Relaxed structures: P-3m1 MgI2(0001) on R-3m Sr2NI(0001)

2 cells of MgI2(0001) on 2 of Sr2NI(0001), with [11-20] along [11-20]; the film is strained by −3.7% and −3.7% in the plane and +2.1% along its normal. The learned potential PET-MAD placed the film on the substrate, for up to three pairs of terminations. DFT then relaxed up to 6 Å on each side of the interface, with the rest of the substrate held and the rest of the film rigid, and the same atoms of each slab alone.

The interface (18 I, 6 Mg, 6 N and 12 Sr atoms), relaxed in r2SCAN+rVV10:
42
Lattice="-2.0014 3.4665 0 -6.0041 -3.4665 0 0 0 57.6" pbc="T T F"
I -2.035 1.138 6.958
Sr -0.059 -0.034 9.318
Sr -3.959 0.024 9.388
N -2.022 -1.164 10.701
N -5.987 -1.145 10.657
Sr -6.017 1.146 11.972
Sr -1.988 1.163 11.998
I -4.003 0 14.512
I 0 0 14.512
Sr -6.004 -1.155 17.053
Sr -2.001 -1.155 17.053
N -4.003 -2.311 18.368
N -2.001 1.156 18.368
Sr -4.003 0 19.682
Sr 0 0 19.682
I -6.004 -1.155 22.224
I -2.001 -1.155 22.224
Sr -2.02 1.149 24.745
Sr -3.994 -2.302 24.768
N -5.997 -3.458 26.044
N -4.025 -0.008 26.079
Sr -6.055 -1.181 27.347
Sr -1.958 -1.125 27.411
I -1.986 1.173 29.772
I -4.487 -0.239 33.276
I -0.48 -0.233 33.318
Mg -6.493 -1.393 35.022
Mg -2.485 -1.393 35.01
I -4.486 -2.544 36.734
I -2.495 0.912 36.74
I -4.506 -0.236 40.307
I -0.504 -0.236 40.307
Mg -6.508 -1.39 42.023
Mg -2.505 -1.39 42.023
I -4.506 -2.546 43.737
I -2.505 0.92 43.737
I -4.511 -0.243 47.272
I -0.509 -0.243 47.272
Mg -6.514 -1.398 48.98
Mg -2.511 -1.398 48.98
I -4.511 -2.553 50.687
I -2.51 0.913 50.687

The strained slab of P-3m1 MgI2(0001) alone (12 I and 6 Mg atoms), relaxed in r2SCAN+rVV10:
18
Lattice="-2.0014 3.4665 0 -6.0041 -3.4665 0 0 0 30.72" pbc="T T F"
I -4.522 -0.233 6.697
I -0.517 -0.234 6.696
Mg -6.519 -1.386 8.407
Mg -2.517 -1.389 8.409
I -4.521 -2.542 10.117
I -2.516 0.923 10.115
I -4.516 -0.235 13.645
I -0.514 -0.235 13.645
Mg -6.518 -1.389 15.361
Mg -2.515 -1.389 15.361
I -4.516 -2.545 17.074
I -2.515 0.921 17.074
I -4.521 -0.242 20.61
I -0.519 -0.242 20.61
Mg -6.524 -1.397 22.318
Mg -2.521 -1.397 22.318
I -4.521 -2.553 24.024
I -2.52 0.914 24.024
